Relaxed structures: I41/amd TiO2(101) on C2/c SnNb2O6(100)

3 cells of TiO2(101) on 2 of SnNb2O6(100), with [1-3-1] along [011]; the film is strained by −2.2% and −4.8% in the plane and +3.7% along its normal. The learned potential PET-MAD placed the film on the substrate, for up to three pairs of terminations. DFT then relaxed up to 6 Å on each side of the interface, with the rest of the substrate held and the rest of the film rigid, and the same atoms of each slab alone.

The strained slab of I41/amd TiO2(101) alone (72 O and 36 Ti atoms), relaxed in r2SCAN+rVV10:
108
Lattice="4.8764 5.5504 0 -4.8764 5.5504 0 0 0 33.6" pbc="T T F"
O 0.093 3.116 6.564
O 0.093 6.816 6.564
O 0.093 10.517 6.564
O -2.033 4.965 7.074
O 2.844 6.816 7.074
O -2.033 8.666 7.074
Ti -1.526 3.115 7.314
Ti 3.35 4.965 7.314
Ti -1.526 6.815 7.314
Ti 1.132 3.115 8.114
Ti -3.744 4.965 8.114
O 1.495 4.966 8.131
O -3.382 6.816 8.131
Ti 1.132 6.816 8.114
O 1.495 8.666 8.131
O -0.706 3.114 8.916
O 4.17 4.964 8.916
O -0.706 6.814 8.916
O 1.492 3.118 10.14
O -3.385 4.968 10.14
O 1.492 6.818 10.14
Ti -0.242 3.115 10.83
Ti -0.242 6.815 10.83
Ti -0.242 10.515 10.83
O -0.633 1.264 10.943
O -0.633 4.964 10.943
O -0.633 8.665 10.943
O -2.052 3.116 11.737
O 2.824 4.966 11.737
O -2.052 6.817 11.737
Ti 2.479 3.116 11.879
Ti -2.397 4.966 11.879
Ti 2.479 6.816 11.879
O 0.679 3.105 12.527
O -4.197 4.955 12.527
O 0.679 6.805 12.527
O -2.037 4.979 13.773
O 2.839 6.829 13.773
O -2.037 8.68 13.773
Ti 1.04 3.118 14.411
Ti -3.837 4.968 14.411
Ti 1.04 6.818 14.411
O 0.711 1.267 14.616
O 0.711 4.968 14.616
O 0.711 8.668 14.616
O -0.735 3.117 15.335
O 4.142 4.967 15.335
O -0.735 6.817 15.335
Ti -1.065 1.265 15.527
Ti -1.065 4.966 15.527
Ti -1.065 8.666 15.527
O 2.011 3.105 16.175
O -2.865 4.955 16.175
O 2.011 6.805 16.175
O -0.705 1.279 17.422
O -0.705 4.979 17.422
O -0.705 8.68 17.422
Ti 2.372 3.118 18.06
Ti -2.504 4.968 18.06
Ti 2.372 6.818 18.06
O 2.043 4.968 18.265
O -2.834 6.818 18.265
O 2.043 8.668 18.265
O 0.598 3.117 18.983
O -4.279 4.967 18.983
O 0.598 6.817 18.983
Ti 0.267 1.265 19.176
Ti 0.267 4.966 19.176
Ti 0.267 8.666 19.176
O -1.533 4.955 19.824
O 3.344 6.805 19.824
O -1.533 8.655 19.824
O 0.627 1.279 21.07
O 0.627 4.979 21.07
O 0.628 8.68 21.07
Ti -1.172 4.968 21.709
Ti 3.704 6.818 21.709
Ti -1.172 8.668 21.709
O -1.501 3.118 21.913
O 3.375 4.968 21.913
O -1.501 6.818 21.913
O 1.926 3.12 22.623
O -2.95 4.97 22.623
O 1.926 6.82 22.623
Ti 1.552 4.968 22.77
Ti -3.325 6.818 22.77
Ti 1.552 8.668 22.77
O -0.18 1.266 23.458
O -0.18 4.966 23.458
O -0.18 8.667 23.458
O 2.012 4.968 24.68
O -2.865 6.818 24.68
O 2.012 8.668 24.68
Ti 0.175 1.266 25.478
O -0.2 3.117 25.462
Ti 0.175 4.966 25.478
O -0.2 6.817 25.462
Ti 0.175 8.666 25.478
O -0.2 10.517 25.462
Ti -2.036 3.116 26.28
Ti 2.841 4.966 26.28
Ti -2.036 6.816 26.28
O -1.538 4.966 26.538
O 3.339 6.816 26.538
O -1.538 8.667 26.538
O 1.209 4.966 27.024
O -3.668 6.816 27.024
O 1.209 8.667 27.024
